Relaxed structures from a DFT study of CH2NH adsorbed on Mo/Si-terminated tetragonal MoSi2(110)

They can include metastable forms and reference structures, such as a clean host or a free molecule. Learned potentials proposed many of the starting structures, and made any amorphous part.

A slab (CH3Mo28NSi56), relaxed in rev-vdW-DF2 with the first 42 atoms held:
89
Lattice="12.0174 0 0 -6.0044 10.4182 0 0 0 25" pbc="T T F"
Si 10.746 0.245 6
Mo 8.155 0.744 6
Si 5.564 1.243 6
Si 3.021 1.733 6
Mo 0.43 2.232 6
Si 9.857 2.732 6
Si 7.314 3.222 6
Mo 4.723 3.721 6
Si 2.132 4.22 6
Si -0.411 4.71 6
Mo -3.002 5.209 6
Si 6.424 5.708 6
Si 3.881 6.198 6
Mo 1.29 6.697 6
Si -1.301 7.197 6
Si -3.844 7.686 6
Mo 5.583 8.186 6
Si 2.992 8.685 6
Si 0.449 9.175 6
Mo -2.142 9.674 6
Si -4.733 10.173 6
Mo 0 0 8.274
Si 9.426 0.499 8.274
Si 6.884 0.989 8.274
Mo 4.293 1.488 8.274
Si 1.702 1.988 8.274
Si -0.841 2.477 8.274
Mo 8.585 2.977 8.274
Si 5.994 3.476 8.274
Si 3.451 3.966 8.274
Mo 0.86 4.465 8.274
Si -1.731 4.964 8.274
Si 7.744 5.454 8.274
Mo 5.153 5.953 8.274
Si 2.562 6.452 8.274
Si 0.019 6.942 8.274
Mo -2.572 7.441 8.274
Si 6.854 7.941 8.274
Si 4.312 8.431 8.274
Mo 1.721 8.93 8.274
Si -0.871 9.429 8.274
Si -3.413 9.919 8.274
Mo 8.154 0.756 10.501
Mo 0.429 2.226 10.51
Mo 4.728 3.713 10.504
Mo -2.993 5.208 10.523
Si 3.903 6.188 10.533
Si -1.323 7.213 10.526
Mo 5.575 8.185 10.526
Mo -2.149 9.681 10.506
Si 10.742 0.245 10.557
Si 5.569 1.244 10.555
Si 3.013 1.734 10.558
Si 9.86 2.73 10.56
Si 7.32 3.224 10.567
Si 2.131 4.203 10.577
Si -0.409 4.7 10.591
Si 6.44 5.701 10.559
Mo 1.291 6.704 10.614
Si -3.859 7.692 10.565
Si 2.986 8.697 10.606
Si 0.454 9.194 10.585
Si -4.74 10.171 10.571
Mo 11.994 0 12.716
Mo 4.292 1.489 12.694
Mo 8.598 2.963 12.717
Mo 5.184 5.917 12.694
Mo -2.595 7.466 12.7
Si 9.391 0.471 12.781
Si 6.9 1.002 12.808
Si 1.675 1.965 12.821
Si -0.809 2.487 12.799
Si 5.98 3.452 12.814
Si 3.508 3.926 12.806
Mo 0.871 4.419 12.756
Si 7.79 5.457 12.835
Si 2.716 6.369 12.8
Si -0.157 6.947 12.784
Si 6.803 7.928 12.849
Mo 1.698 8.97 12.788
Si -0.931 9.465 12.798
Si -3.401 9.932 12.823
Si -1.757 4.964 12.879
Si 4.332 8.398 12.879
N 0.838 7.408 14.259
C 1.733 6.268 14.475
H 1.154 5.319 14.756
H 0.308 7.735 15.077
H 2.455 6.399 15.298

A slab (CH3Mo28NSi56), relaxed in rev-vdW-DF2 with the first 42 atoms held:
89
Lattice="12.0174 0 0 -6.0044 10.4182 0 0 0 25" pbc="T T F"
Si 10.746 0.245 6
Mo 8.155 0.744 6
Si 5.564 1.243 6
Si 3.021 1.733 6
Mo 0.43 2.232 6
Si 9.857 2.732 6
Si 7.314 3.222 6
Mo 4.723 3.721 6
Si 2.132 4.22 6
Si -0.411 4.71 6
Mo -3.002 5.209 6
Si 6.424 5.708 6
Si 3.881 6.198 6
Mo 1.29 6.697 6
Si -1.301 7.197 6
Si -3.844 7.686 6
Mo 5.583 8.186 6
Si 2.992 8.685 6
Si 0.449 9.175 6
Mo -2.142 9.674 6
Si -4.733 10.173 6
Mo 0 0 8.274
Si 9.426 0.499 8.274
Si 6.884 0.989 8.274
Mo 4.293 1.488 8.274
Si 1.702 1.988 8.274
Si -0.841 2.477 8.274
Mo 8.585 2.977 8.274
Si 5.994 3.476 8.274
Si 3.451 3.966 8.274
Mo 0.86 4.465 8.274
Si -1.731 4.964 8.274
Si 7.744 5.454 8.274
Mo 5.153 5.953 8.274
Si 2.562 6.452 8.274
Si 0.019 6.942 8.274
Mo -2.572 7.441 8.274
Si 6.854 7.941 8.274
Si 4.312 8.431 8.274
Mo 1.721 8.93 8.274
Si -0.871 9.429 8.274
Si -3.413 9.919 8.274
Mo 8.16 0.745 10.514
Mo 0.42 2.236 10.533
Mo 4.708 3.719 10.526
Si -0.424 4.725 10.549
Mo 9.005 5.202 10.499
Mo 1.298 6.705 10.498
Mo 5.594 8.185 10.529
Mo -2.131 9.675 10.536
Si 10.745 0.247 10.579
Si 5.564 1.241 10.582
Si 3.021 1.721 10.604
Si 9.851 2.73 10.567
Si 7.304 3.22 10.553
Si 2.126 4.229 10.569
Si 6.418 5.7 10.568
Si 3.885 6.205 10.568
Si -1.29 7.185 10.553
Si -3.838 7.679 10.57
Si 3.004 8.685 10.554
Si 0.456 9.178 10.567
Si -4.729 10.189 10.578
Mo 8.545 2.976 12.709
Mo 0.808 4.512 12.699
Mo 5.148 5.944 12.725
Mo -2.526 7.399 12.707
Mo 1.758 8.929 12.705
Mo -5.969 10.406 12.744
Si 6.909 0.964 12.83
Mo 4.271 1.496 12.78
Si 1.655 2.184 12.839
Si -0.883 2.51 12.829
Si 5.943 3.434 12.804
Si -1.785 4.913 12.807
Si 7.776 5.455 12.802
Si 2.52 6.445 12.806
Si 0.068 7.002 12.809
Si 4.363 8.468 12.822
Si -0.826 9.4 12.83
Si -3.426 9.681 12.831
Si 9.4 0.518 12.856
Si 3.454 3.981 12.862
Si 6.823 7.907 12.872
N 2.898 0.371 14.254
C 1.631 1.101 14.462
H 0.76 0.405 14.736
H -2.691 10.367 15.092
H 1.659 1.812 15.305

A slab (CH3Mo28NSi56), relaxed in rev-vdW-DF2 with the first 42 atoms held:
89
Lattice="12.0174 0 0 -6.0044 10.4182 0 0 0 25" pbc="T T F"
Si 10.746 0.245 6
Mo 8.155 0.744 6
Si 5.564 1.243 6
Si 3.021 1.733 6
Mo 0.43 2.232 6
Si 9.857 2.732 6
Si 7.314 3.222 6
Mo 4.723 3.721 6
Si 2.132 4.22 6
Si -0.411 4.71 6
Mo -3.002 5.209 6
Si 6.424 5.708 6
Si 3.881 6.198 6
Mo 1.29 6.697 6
Si -1.301 7.197 6
Si -3.844 7.686 6
Mo 5.583 8.186 6
Si 2.992 8.685 6
Si 0.449 9.175 6
Mo -2.142 9.674 6
Si -4.733 10.173 6
Mo 0 0 8.274
Si 9.426 0.499 8.274
Si 6.884 0.989 8.274
Mo 4.293 1.488 8.274
Si 1.702 1.988 8.274
Si -0.841 2.477 8.274
Mo 8.585 2.977 8.274
Si 5.994 3.476 8.274
Si 3.451 3.966 8.274
Mo 0.86 4.465 8.274
Si -1.731 4.964 8.274
Si 7.744 5.454 8.274
Mo 5.153 5.953 8.274
Si 2.562 6.452 8.274
Si 0.019 6.942 8.274
Mo -2.572 7.441 8.274
Si 6.854 7.941 8.274
Si 4.312 8.431 8.274
Mo 1.721 8.93 8.274
Si -0.871 9.429 8.274
Si -3.413 9.919 8.274
Mo 8.143 0.743 10.514
Mo 0.438 2.244 10.548
Si 9.85 2.734 10.542
Mo 4.737 3.725 10.496
Mo -3.002 5.209 10.515
Mo 1.287 6.683 10.542
Mo 5.58 8.186 10.511
Mo -2.148 9.674 10.523
Si 10.741 0.238 10.563
Si 5.558 1.242 10.563
Si 3.017 1.739 10.57
Si 7.309 3.22 10.561
Si 2.135 4.212 10.558
Si -0.408 4.707 10.596
Si 6.432 5.713 10.558
Si 3.883 6.205 10.567
Si -1.304 7.199 10.571
Si -3.847 7.691 10.566
Si 2.988 8.686 10.573
Si 0.443 9.174 10.571
Si -4.736 10.181 10.581
Mo 11.996 -0.001 12.722
Mo 4.274 1.516 12.706
Mo 8.587 2.969 12.698
Si 3.529 3.983 12.718
Mo 5.164 5.955 12.702
Mo -2.579 7.441 12.719
Mo 1.709 8.931 12.721
Si 9.38 0.491 12.822
Si 6.888 0.999 12.826
Si -0.909 2.398 12.752
Si 6 3.491 12.823
Mo 0.856 4.5 12.848
Si -1.765 4.978 12.834
Si 7.771 5.444 12.823
Si 2.556 6.471 12.848
Si 0.013 6.927 12.839
Si 6.826 7.942 12.818
Si 4.332 8.412 12.826
Si -0.897 9.448 12.823
Si -3.397 9.901 12.856
Si 1.684 1.855 13.056
N 1.526 3.093 14.442
H 2.428 3.332 14.873
C 0.405 3.802 14.939
H -0.485 3.205 15.172
H 0.664 4.525 15.721

A slab (CH3Mo28NSi56), relaxed in rev-vdW-DF2 with the first 42 atoms held:
89
Lattice="12.0174 0 0 -6.0044 10.4182 0 0 0 25" pbc="T T F"
Si 10.746 0.245 6
Mo 8.155 0.744 6
Si 5.564 1.243 6
Si 3.021 1.733 6
Mo 0.43 2.232 6
Si 9.857 2.732 6
Si 7.314 3.222 6
Mo 4.723 3.721 6
Si 2.132 4.22 6
Si -0.411 4.71 6
Mo -3.002 5.209 6
Si 6.424 5.708 6
Si 3.881 6.198 6
Mo 1.29 6.697 6
Si -1.301 7.197 6
Si -3.844 7.686 6
Mo 5.583 8.186 6
Si 2.992 8.685 6
Si 0.449 9.175 6
Mo -2.142 9.674 6
Si -4.733 10.173 6
Mo 0 0 8.274
Si 9.426 0.499 8.274
Si 6.884 0.989 8.274
Mo 4.293 1.488 8.274
Si 1.702 1.988 8.274
Si -0.841 2.477 8.274
Mo 8.585 2.977 8.274
Si 5.994 3.476 8.274
Si 3.451 3.966 8.274
Mo 0.86 4.465 8.274
Si -1.731 4.964 8.274
Si 7.744 5.454 8.274
Mo 5.153 5.953 8.274
Si 2.562 6.452 8.274
Si 0.019 6.942 8.274
Mo -2.572 7.441 8.274
Si 6.854 7.941 8.274
Si 4.312 8.431 8.274
Mo 1.721 8.93 8.274
Si -0.871 9.429 8.274
Si -3.413 9.919 8.274
Mo 8.159 0.761 10.534
Mo 0.431 2.232 10.52
Mo 4.721 3.72 10.52
Mo 9.012 5.193 10.531
Mo 1.289 6.695 10.514
Mo 5.583 8.185 10.514
Mo -2.141 9.675 10.514
Si 10.749 0.244 10.568
Si 5.561 1.243 10.568
Si 3.02 1.732 10.571
Si 9.862 2.732 10.571
Si 7.309 3.224 10.572
Si 2.133 4.22 10.57
Si -0.409 4.709 10.568
Si 6.422 5.707 10.568
Si 3.88 6.198 10.569
Si -1.301 7.197 10.566
Si -3.843 7.688 10.566
Si 2.992 8.683 10.567
Si 0.449 9.173 10.566
Si -4.732 10.172 10.569
Mo 4.293 1.481 12.722
Mo 0.86 4.468 12.72
Mo 5.153 5.954 12.72
Mo -2.573 7.44 12.716
Mo 1.719 8.926 12.715
Mo 6.013 10.414 12.721
Si 9.408 0.472 12.817
Si 6.892 0.965 12.818
Si 1.678 1.991 12.833
Si -0.805 2.474 12.827
Mo 8.583 2.969 12.806
Si 5.958 3.474 12.829
Si 3.477 3.96 12.835
Si -1.74 4.988 12.816
Si 7.761 5.479 12.814
Si 2.536 6.451 12.822
Si 0.044 6.942 12.826
Si 6.83 7.943 12.826
Si 4.336 8.426 12.827
Si -0.897 9.425 12.826
Si -3.389 9.917 12.822
N 8.595 2.998 14.986
H 8.68 3.956 15.346
H 8.442 1.064 15.685
C 8.535 2.125 15.936
H 8.572 2.422 16.989
